Relaxed structures: amorphous Ge9Se61Te30

A learned potential made each cell by melting and quenching, and DFT then relaxed it at 0 K.

A cell of the glass, with its volume free (Ge9Se61Te30), relaxed in r2SCAN+rVV10:
100
Lattice="14.7961 0 0 0 14.7961 0 0 0 14.7961" pbc="T T T"
Se 1.288 1.407 0.283
Te 6.318 3.837 0.289
Te 8.238 7.3 0.308
Se 7.551 11.625 0.284
Se 12.318 7.318 0.374
Se 1.875 12.282 0.416
Te 12.472 4.768 0.508
Se 2.294 3.479 0.728
Ge 3.937 11.313 1.114
Se 11.653 13.042 1.235
Se 12.427 1.446 1.276
Te 0.123 10.322 1.431
Te 10.658 10.69 1.43
Se 10.167 4.524 1.687
Se 7.019 5.475 2.029
Se 0.849 6.38 2.01
Se 3.622 9.13 2.024
Ge 14.646 1.378 2.209
Se 3.914 2.947 2.299
Ge 6.957 12.147 2.532
Te 13.639 7.925 2.631
Se 4.703 12.793 2.793
Se 7.048 0.919 2.878
Se 0.26 14.063 3.235
Te 10.89 1.955 3.254
Se 1.903 10.004 3.387
Ge 12.826 13.26 3.353
Se 8.351 13.847 3.477
Se 7.424 10.049 3.592
Se 0.236 3.197 3.683
Se 10.542 5.341 3.924
Se 9.028 7.11 4.226
Te 10.48 10.634 4.198
Te 2.452 2.17 4.365
Se 5.066 6.309 4.481
Se 5.415 0.895 4.567
Se 12.953 11.265 4.613
Se 11.474 14.639 4.736
Se 8.12 3.664 5.3
Ge 7.247 5.908 5.383
Te 7.316 10.832 6.058
Se 2.618 13.382 6.057
Se 14.251 6.179 6.181
Te 6.394 2.307 6.546
Se 3.771 6.349 6.477
Se 4.985 10.025 6.542
Se 13.107 2.558 6.653
Te 1.107 9.915 6.741
Te 10.748 1.65 7.161
Te 0.419 13.85 7.171
Se 10.648 5.437 7.251
Se 4.437 14.26 7.363
Ge 12.889 4.752 7.53
Se 7.354 6.847 7.574
Ge 5.211 7.868 7.603
Ge 14.607 7.916 7.788
Se 1.565 3.746 7.886
Te 10.714 9.261 7.868
Se 11.025 11.77 8.168
Se 7.655 14.072 8.203
Se 10.031 3.63 8.637
Te 0.394 11.603 8.842
Te 3.616 2.514 8.853
Se 7.688 11.905 9.147
Se 12.723 8.413 9.183
Se 1.445 7.269 9.402
Te 3.537 11.506 9.712
Ge 0.817 5.016 9.773
Se 8.643 0.653 9.857
Se 13.267 4.722 9.898
Se 4.653 8.102 9.91
Te 3.306 14.386 9.864
Te 6.832 2.488 10.099
Se 12.957 0.436 10.235
Se 4.468 4.231 10.47
Se 9.815 6.244 10.654
Te 11.787 11.56 10.758
Se 5.97 11.819 10.757
Se 0.067 1.53 11.022
Te 6.915 8.727 11.028
Se 7.65 6.24 11.484
Se 10.718 2.652 11.777
Se 1.644 4.475 11.937
Se 1.42 14.659 11.927
Se 10.193 12.998 11.996
Te 0.647 9.714 12.067
Te 11.127 7.785 12.329
Se 5.682 1.658 12.36
Te 11.62 0.427 12.518
Te 2.652 11.63 12.589
Se 6.816 14.635 13.109
Te 14.64 5.923 13.159
Se 9.223 9.178 13.152
Te 4.97 5.697 13.394
Te 13.426 10.812 13.501
Se 8.913 3.113 13.551
Se 5.347 11.393 13.986
Te 8.833 0.825 14.576
Se 5.798 7.784 14.604
Se 1.435 7.23 14.738

A cell of the glass, with its volume free (Ge9Se61Te30), relaxed in r2SCAN+rVV10:
100
Lattice="14.8312 0 0 0 14.8312 0 0 0 14.8312" pbc="T T T"
Ge 4.581 1.695 0.623
Se 2.138 4.689 0.559
Se 6.556 4.802 0.561
Te 10.42 1.947 1.101
Te 2.89 7.137 1.129
Se 9.582 12.14 1.133
Te 1.056 13.499 1.08
Te 0.598 1.448 1.183
Ge 13.388 7.404 1.204
Se 6.128 14.827 1.373
Se 13.322 9.77 1.502
Se 5.644 11.118 1.672
Se 11.424 6.233 1.81
Se 12.32 14.035 2.33
Se 10.007 10.266 2.533
Se 7.689 2.395 2.599
Se 3.88 2.877 2.614
Te 0.523 4.462 2.574
Se 2.206 10.168 2.782
Se 0.162 6.966 2.932
Se 14.208 12.729 2.859
Ge 3.951 11.702 3.247
Se 3.183 13.966 3.19
Se 11.258 2.883 3.333
Te 13.446 1.209 3.461
Te 8.773 4.574 3.482
Se 5.039 5.673 3.536
Se 5.864 7.824 4.019
Se 8.225 10.463 4.067
Te 5.687 2.262 4.332
Se 11.61 7.91 4.924
Te 1.003 10.261 5.037
Se 8.495 12.6 5.01
Te 5.161 14.429 4.998
Te 3.088 5.779 5.254
Se 4.846 11.418 5.463
Se 12.33 11.829 5.457
Te 10.712 0.785 6.066
Se 14.632 3.66 6.091
Se 12.294 4.111 6.088
Se 8.397 1.882 6.369
Te 8.471 4.445 6.4
Te 6.763 7.6 6.42
Ge 12.097 9.687 6.426
Ge 12.375 6.422 6.636
Te 3.206 9.722 6.591
Ge 10.241 12.182 6.589
Se 14.637 7.015 7.063
Te 4.736 5.85 7.433
Te 1.693 13.487 7.398
Te 14.218 0.024 7.514
Se 14.041 9.217 7.769
Se 10.154 10.105 7.766
Se 0.042 2.481 8.114
Se 10.377 14.023 8.076
Se 5.957 14.631 8.157
Se 5.77 2.163 8.323
Se 10.972 6.782 8.518
Se 6.906 11.694 8.482
Se 3.46 2.43 8.72
Se 2.576 7.752 9.275
Se 5.686 9.938 9.417
Se 7.401 8.262 9.487
Te 8.39 4.751 9.621
Te 1.226 5.688 10.024
Se 1.533 13.213 9.988
Te 12.383 11.544 10.119
Ge 6.826 13.522 10.1
Te 12.471 5.512 10.16
Te 8.662 1.957 10.327
Te 12.24 2.685 10.55
Se 5.963 4.91 10.582
Se 1.139 9.192 10.663
Te 2.702 11.187 10.947
Se 3.126 2.274 11.023
Se 12.548 9.224 11.145
Se 8.735 13.981 11.3
Se 10.206 8.862 11.386
Se 4.918 13.467 11.504
Te 6.216 7.264 11.583
Se 14.268 3.312 11.812
Se 13.713 12.967 11.825
Te 2.983 4.705 11.92
Se 10.282 2.37 12.248
Se 7.39 10.71 13.213
Se 9.789 5.602 13.251
Ge 6.14 12.728 13.404
Se 9.598 11.42 13.744
Te 9.835 8.12 13.775
Se 5.728 3.153 13.914
Se 13.757 6.464 13.893
Se 12.734 12.412 13.873
Se 1.944 8.283 14.002
Se 2.706 0.998 14.204
Se 7.401 14.595 14.206
Te 14.603 10.58 14.291
Ge 11.77 5.245 14.48
Se 12.364 2.922 14.553
Te 5.448 6.922 14.614
Se 4.316 11.89 14.684

A cell of the glass, with its volume free (Ge9Se61Te30), relaxed in r2SCAN+rVV10:
100
Lattice="14.7579 0 0 0 14.7579 0 0 0 14.7579" pbc="T T T"
Te 7.264 2.741 0.033
Se 11.39 6.561 0.093
Se 14.542 7.244 0.073
Se 8.768 0.681 0.303
Se 13.477 9.324 0.341
Te 7.607 9.322 0.391
Se 0.166 14.601 0.428
Se 3.945 0.809 0.741
Se 7.174 13.753 0.667
Se 4.843 11.839 1.449
Se 1.31 4.432 1.471
Se 4.557 6.774 1.539
Te 2.807 8.701 1.533
Te 0.423 10.993 1.451
Se 10.822 11.007 1.506
Se 12.126 3.038 1.606
Ge 1.904 0.512 1.924
Te 7.508 4.166 2.338
Te 11.518 5.884 2.524
Te 6.207 10.011 2.647
Te 12.151 13.161 2.766
Te 1.019 2.655 3.183
Se 1.011 7.791 3.154
Se 10.308 8.214 3.183
Se 5.827 0.375 3.355
Ge 4.494 13.225 3.4
Te 5.051 3.643 3.632
Se 2.134 13.565 3.586
Ge 12.166 2.045 3.759
Se 8.445 12.43 3.987
Se 9.853 1.427 4.091
Se 13.572 0.199 4.267
Se 13.012 11.068 4.311
Se 4.556 6.04 4.421
Ge 10.23 13.905 4.526
Te 1.036 9.464 5.086
Te 11.098 9.645 5.11
Se 4.897 11.683 5.189
Se 12.519 3.77 5.415
Se 1.628 4.61 5.745
Se 8.106 7.61 5.663
Te 6.086 1.606 5.936
Ge 7.042 12.467 5.951
Te 9.266 5.399 6.103
Se 2.697 8.278 6.629
Te 14.616 3.023 6.676
Se 4.756 5.748 6.804
Te 13.61 7.57 6.757
Se 10.707 13.293 6.757
Se 1.789 14.642 7.12
Ge 1.185 6.495 7.178
Ge 6.492 7.304 7.413
Se 6.945 14.295 7.403
Se 7.784 10.746 7.482
Se 2.884 12.71 7.854
Te 11.909 0.432 7.98
Te 10.396 2.671 8.116
Se 5.823 9.548 8.07
Se 12.607 5.72 8.341
Te 6.468 3.268 8.404
Se 10.333 6.19 8.354
Se 2.366 1.542 8.693
Se 11.371 10.897 9.041
Se 7.307 6.067 9.321
Se 1.203 5.66 9.451
Se 0.726 9.728 9.612
Se 8.399 2.249 9.715
Ge 1.599 11.954 9.736
Se 0.364 1.887 9.939
Te 3.646 5.398 10.068
Te 9.648 12.378 10.111
Se 14.279 13.079 10.061
Te 5.083 0.202 10.498
Se 4.097 7.894 10.467
Se 7.992 7.973 10.773
Te 11.818 9.058 10.912
Se 11.132 14.082 11.344
Se 0.218 0.09 11.417
Se 3.178 12.126 11.527
Se 7.284 14.455 11.684
Se 4.236 2.087 12.007
Ge 5.948 7.652 11.98
Te 12.771 3.613 12.121
Te 14.679 9.992 12.066
Se 9.422 5.135 12.171
Te 0.379 6.998 12.294
Se 10.361 3.014 12.619
Se 1.139 4.409 12.655
Te 9.824 9.575 12.651
Se 6.058 5.469 12.922
Se 2.451 10.281 12.866
Se 12.2 12.922 13.101
Se 6.77 12.759 13.228
Se 2.689 1.058 13.418
Se 5.523 9.343 13.587
Te 10.005 12.176 14.221
Te 3.873 5.354 14.269
Se 9.1 6.091 14.279
Te 14.406 3.245 14.421
Se 1.208 12.591 14.376

A cell of the glass, with its volume free (Ge9Se61Te30), relaxed in r2SCAN+rVV10:
100
Lattice="14.7525 0 0 0 14.7525 0 0 0 14.7525" pbc="T T T"
Te 10.861 0.217 0.008
Se 11.391 10.148 0.044
Se 4.52 1.2 0.438
Se 7.46 8.723 0.365
Te 8.183 11.778 0.426
Se 0.429 11.075 0.469
Te 8.154 14.534 0.479
Ge 4.222 3.543 0.604
Se 14.161 3.737 0.726
Se 6.152 4.775 0.839
Se 3.786 11.757 0.78
Se 13.992 7.457 1.35
Ge 9.296 7.605 1.266
Se 10.719 9.36 2.168
Se 1.211 0.058 2.343
Ge 3.563 0.353 2.45
Se 2.854 4.167 2.435
Se 4.863 13.07 2.405
Se 12.608 4.158 2.474
Te 12.154 0.9 2.691
Te 9.428 3.237 2.892
Se 8.34 6.334 3.103
Te 6.364 8.128 3.138
Te 12.249 12.951 3.172
Se 7.269 2.208 3.56
Se 8.157 12.179 3.573
Se 3.438 9.431 3.918
Te 13.56 9.324 3.954
Te 0.004 4.389 4.235
Ge 3.917 3.549 4.473
Se 4.24 1.162 4.578
Ge 10.153 12.735 4.684
Te 1.024 13.747 4.654
Se 12.024 7.389 4.837
Te 8.526 9.726 4.856
Se 10.535 3.9 4.99
Se 3.059 7.349 5.008
Te 6.371 4.309 5.103
Se 5.402 12.219 5.311
Te 13.056 2.004 5.51
Se 3.286 11.132 5.584
Te 5.603 7.092 5.779
Se 9.687 0.003 5.868
Se 2.365 4.444 5.975
Se 0.241 9.43 6.038
Se 10.598 10.897 6.13
Se 0.636 0.95 6.175
Te 13.469 5.924 6.239
Se 8.692 7.261 6.236
Se 11.72 0.2 6.968
Te 14.164 11.663 7.119
Se 6.763 12.073 7.269
Se 6.128 1.356 7.371
Te 4.389 10.03 8.329
Ge 5.732 13.959 8.33
Te 8.778 8.097 8.645
Se 3.407 13.515 8.67
Se 0.177 3.829 8.778
Se 3.723 6.37 9.039
Te 2.184 8.492 8.971
Se 0.764 11.342 9.15
Te 11.781 12.486 9.141
Se 9.343 2.253 9.449
Se 11.623 9.928 9.428
Se 9.397 13.189 9.431
Se 2.919 0.867 9.569
Ge 7.012 1.734 9.56
Se 7.521 6.122 9.631
Te 12.271 6.67 9.564
Se 13.122 2.614 9.682
Te 0.046 5.918 10.29
Ge 5.492 7.177 10.427
Se 6.705 14.304 10.49
Se 5.513 9.528 10.611
Te 0.175 14.151 10.709
Se 5.774 3.296 10.895
Te 10.178 0.529 11.083
Se 10.842 5.101 11.083
Se 11.143 9.617 11.71
Se 3.467 0.713 11.921
Te 14.158 1.787 11.854
Se 8.78 9.661 11.933
Te 13.193 12.499 12.122
Se 9.35 6.269 12.411
Se 14.086 8.511 12.475
Se 8.201 11.832 12.514
Se 2.702 13.317 12.488
Se 5.711 6.261 12.633
Se 6.534 2.159 12.869
Se 2.091 8.269 12.927
Te 10.628 2.573 13.31
Se 4.654 12.24 13.424
Se 2.773 4.131 13.488
Te 13.863 5.858 13.944
Te 4.585 8.003 14.05
Se 7.925 3.461 14.193
Se 10.472 6.102 14.588
Te 2.014 6.347 14.574
Se 13.894 12.939 14.56
Ge 13.641 9.326 14.652

A cell of the glass, with its volume free (Ge9Se61Te30), relaxed in r2SCAN+rVV10:
100
Lattice="14.883 0 0 0 14.883 0 0 0 14.883" pbc="T T T"
Te 2.018 0.095 0.072
Se 11.563 2.075 0.077
Se 1.946 7.473 0.05
Te 13.173 10.209 0.188
Se 9.207 4.643 0.703
Te 2.237 11.371 0.706
Ge 7.201 0.386 0.779
Se 0.745 2.288 0.848
Se 5.281 13.911 1.202
Te 3.543 9.037 1.343
Te 13.267 12.793 1.342
Se 6.599 2.581 1.412
Se 3.328 4.089 1.391
Ge 1.709 5.818 1.733
Se 6.39 11.901 1.724
Se 9.212 14.369 1.666
Se 11.911 7.204 1.762
Te 5.192 5.797 1.925
Se 14.409 4.784 2.041
Se 9.101 10.045 2.073
Se 8.076 7.892 2.275
Se 9.844 4.431 2.937
Se 0.39 9.823 3.032
Ge 0.429 1.517 3.102
Ge 10.021 6.816 3.161
Se 1.493 14.235 3.292
Se 13.012 1.015 3.357
Se 13.048 10.476 3.473
Se 5.767 2.113 3.555
Se 1.966 6.578 3.965
Ge 0.345 4.855 4.32
Te 6.248 11.65 4.265
Se 10.177 12.78 4.657
Se 3.37 14.704 4.678
Se 1.448 2.804 4.808
Te 13.149 7.846 4.84
Se 5.044 8.489 4.826
Te 1.721 10.87 4.944
Te 7.686 2.139 5.191
Te 7.84 13.682 5.158
Se 10.661 7.505 5.323
Te 13.579 14.331 5.348
Se 4.793 4.716 5.578
Se 13.732 5.429 6
Se 10.242 10.858 6.015
Te 7.312 4.75 6.182
Te 7.154 8.023 6.221
Se 1.483 9.015 6.686
Ge 3.75 8.288 6.834
Se 11.636 0.013 6.865
Ge 2.952 14.569 7.052
Te 10.666 3.917 7.22
Se 5.254 0.298 7.351
Se 6.862 10.209 7.518
Te 3.719 5.8 7.629
Se 11.824 11.014 7.731
Se 2.646 12.31 7.789
Se 0.277 12.379 7.907
Se 1.372 1.101 8.142
Te 8.574 2.64 8.507
Se 4.782 9.699 8.532
Se 12.419 1.434 8.615
Se 6.218 13.493 8.738
Se 8.725 6.913 9.01
Te 11.056 5.955 9.08
Ge 0.416 14.206 9.415
Se 10.945 11.891 9.715
Se 9.43 0.448 9.759
Se 13.175 14.779 10.246
Te 7.206 5.214 10.327
Se 2.268 7.305 10.252
Se 7.258 14.713 10.449
Se 2.176 4.963 10.492
Se 1.864 10.451 10.517
Se 9.98 9.988 10.734
Te 14.069 4.337 10.801
Se 5.784 7.167 11.114
Se 4.14 1.091 11.308
Te 7.573 10.642 11.295
Se 1.628 13.441 11.345
Te 14.8 8.945 11.376
Se 11.634 3.631 11.498
Te 3.78 10.004 12.165
Te 1.799 0.99 12.289
Se 13.31 10.782 12.546
Te 5.071 3.195 12.602
Se 2.805 4.416 12.726
Se 12.608 1.94 12.889
Te 7.047 8.15 13.12
Se 11.219 13.529 13.131
Se 13.048 7.298 13.288
Te 14.445 5.226 13.391
Se 7.962 11.961 13.441
Se 8.01 0.946 13.461
Se 3.866 12.032 13.661
Se 13.41 13.944 13.937
Te 6.381 5.605 14.324
Ge 10.081 0.281 14.473
Te 10.643 6.643 14.498
Te 9.956 10.594 14.642

A cell of the glass, with its volume free (Ge9Se61Te30), relaxed in r2SCAN+rVV10:
100
Lattice="14.7993 0 0 0 14.7993 0 0 0 14.7993" pbc="T T T"
Te 8.339 4.358 0.105
Se 2.841 11.531 0.408
Se 13.409 11.848 0.363
Se 0.221 2.808 0.487
Se 0.319 8.255 0.549
Se 3.816 14.796 0.47
Ge 13.096 9.495 0.604
Se 5.007 11.475 1.329
Te 6.359 2.999 1.362
Se 7.858 7.489 1.485
Se 7.394 0.645 1.582
Se 4.344 6.052 1.848
Se 2.205 0.016 2.079
Te 0.645 4.825 2.146
Se 1.5 12.41 2.086
Se 3.1 4.093 2.211
Ge 10.94 14.637 2.269
Se 11.629 9.115 2.438
Se 1.437 9.129 2.465
Se 10.105 2.065 2.565
Se 7.58 9.513 2.751
Te 5.064 9.361 2.944
Se 13.23 14.559 2.948
Se 8.975 6.169 3.025
Te 12.224 3.244 3.342
Te 12.378 6.824 3.277
Se 10.072 12.945 3.743
Te 6.035 14.792 3.704
Te 1.543 7.17 4.126
Te 7.267 4.689 4.451
Ge 12.309 13.059 4.538
Te 2.667 11.182 4.667
Se 13.487 10.998 4.785
Se 0.702 1.42 4.869
Se 14.004 7.524 5.156
Te 5.509 6.875 5.411
Te 7.735 1.262 5.541
Se 4.193 3.233 5.559
Se 12.032 3.041 5.858
Te 0.543 12.337 5.975
Se 9.146 5.304 6.133
Ge 13.644 1.306 6.255
Se 0.818 4.925 6.301
Te 4.247 13.75 6.305
Te 7.54 8.49 6.385
Te 6.057 11.587 6.41
Te 10.091 10.721 6.738
Se 12.533 14.019 6.734
Ge 5.747 2.186 6.979
Te 1.971 2.743 7.099
Te 3.761 9.873 7.072
Se 0.984 8.818 7.527
Te 9.039 3.32 7.839
Se 12.064 9.641 7.985
Ge 1.117 6.597 8.115
Te 9.366 12.911 8.234
Se 4.869 0.434 8.318
Se 14.353 1.983 8.416
Se 6.639 3.765 8.558
Se 7.435 7.851 8.9
Se 3.141 11.474 8.961
Se 3.136 6.149 9.249
Se 13.979 5.798 9.274
Te 9.734 6.858 9.329
Se 7.216 12.204 9.51
Te 1.587 0.276 9.809
Se 8.867 0.895 9.819
Te 2.381 3.789 9.87
Te 11.285 1.259 10.017
Se 11.044 8.949 9.982
Te 4.432 10.349 10.937
Se 14.462 11.597 10.942
Se 12.248 13.774 10.867
Se 14.026 6.976 11.282
Ge 14.603 13.954 11.378
Se 4.681 2.581 11.474
Se 3.278 13.92 11.512
Se 13.661 2.974 11.628
Te 2.257 8.851 11.639
Te 7.578 12.881 11.95
Se 11.388 2.527 12.293
Se 7.043 7.28 12.409
Se 8.12 3.171 12.53
Te 10.64 5.593 12.575
Se 6.498 1.531 12.713
Se 0.753 5.909 12.762
Se 5.133 5.862 12.811
Se 0.663 10.507 12.792
Se 2.958 2.786 13.09
Se 8.242 10.741 13.133
Se 12.206 9.104 13.202
Ge 2.483 0.43 13.29
Se 10.181 7.956 13.485
Ge 14.13 4.188 13.596
Se 0.203 14.605 13.648
Te 6.13 9.37 13.69
Se 3.828 6.871 14.435
Se 11.106 12.019 14.455
Se 12.049 4.799 14.597
Se 10.725 14.302 14.721
